Relaxed structures: Na2HgSnSe4

In Na2HgSnSe4, a fraction x of the Se atoms was replaced by S. Every composition used one cell of 8 atoms with 4 of these sites, and the atoms and the lattice relaxed.

Na2HgSnSe4 (I-4), relaxed in rev-vdW-DF2 (CP2K):
{"group": "I-4", "cell": {"a": 6.883, "c": 10.645}, "sites": [["Hg", "2b", 0, 0, 0.5], ["Na", "2a", 0, 0, 0], ["Na", "2d", 0, 0.5, 0.75], ["Se", "8g", 0.2186, 0.2643, 0.3759], ["Sn", "2c", 0, 0.5, 0.25]]}

Na2HgSnSe3S (P1), relaxed in r2SCAN (our DFT code):
8
Lattice="-3.3741 3.3556 5.414 3.2779 -3.3557 5.3576 3.3466 3.3283 -5.4144" pbc="T T T"
Se 1.866 1.536 -1.386
Hg 3.334 3.29 -0.013
Na -0.067 0.076 0.109
Se 1.52 4.745 1.316
Na 3.352 0.046 2.583
Sn -0.063 3.305 2.678
Se 1.414 1.729 4.005
S 1.696 -1.414 6.751

Na2HgSnSe2S2 (C2), relaxed in r2SCAN (our DFT code):
{"group": "C2", "cell": {"a": 9.23, "b": 10.631, "c": 6.52, "beta": 134.03}, "sites": [["Hg", "2a", 0, 0.4964, 0], ["Na", "2a", 0, 0.9797, 0], ["Na", "2b", 0, 0.7661, 0.5], ["S", "4c", 0.2064, 0.3745, 0.4728], ["Se", "4c", 0.2357, 0.128, 0.9598], ["Sn", "2b", 0, 0.2527, 0.5]]}

Na2HgSnSeS3 (P1), relaxed in r2SCAN (our DFT code):
8
Lattice="-3.2485 3.2368 5.2402 3.2527 -3.325 5.2945 3.221 3.2976 -5.2921" pbc="T T T"
S 1.823 1.543 -1.375
Hg 3.19 3.227 -0.003
Na 0.073 0.074 0.109
S 1.456 4.619 1.289
Na 3.298 -0.112 2.547
Sn -0.052 3.27 2.594
Se 1.417 1.695 3.922
S 1.692 -1.435 6.619

Na2HgSnS4 (I-4), relaxed in r2SCAN (our DFT code):
{"group": "I-4", "cell": {"a": 6.426, "c": 10.447}, "sites": [["Hg", "2b", 0, 0, 0.5], ["Na", "2a", 0, 0, 0], ["Na", "2d", 0, 0.5, 0.75], ["S", "8g", 0.2134, 0.2658, 0.3723], ["Sn", "2c", 0, 0.5, 0.25]]}

Na2HgSnS4 (I-4), relaxed in rev-vdW-DF2 (CP2K):
{"group": "I-4", "cell": {"a": 6.551, "c": 10.252}, "sites": [["Hg", "2b", 0, 0, 0.5], ["Na", "2a", 0, 0, 0], ["Na", "2d", 0, 0.5, 0.75], ["S", "8g", 0.2161, 0.2659, 0.3738], ["Sn", "2c", 0, 0.5, 0.25]]}
